Relaxed crystal structures

CuBSe2 (P-4m2), relaxed in r2SCAN+rVV10:
{"group": "P-4m2", "cell": {"a": 3.469, "c": 5.587}, "sites": [["B", "1a", 0, 0, 0], ["Cu", "1c", 0.5, 0.5, 0.5], ["Se", "2g", 0, 0.5, 0.2166]]}

CuGaS2 (P-4m2), relaxed in r2SCAN+rVV10:
{"group": "P-4m2", "cell": {"a": 3.704, "c": 5.349}, "sites": [["Ga", "1a", 0, 0, 0], ["Cu", "1c", 0.5, 0.5, 0.5], ["S", "2g", 0, 0.5, 0.2539]]}
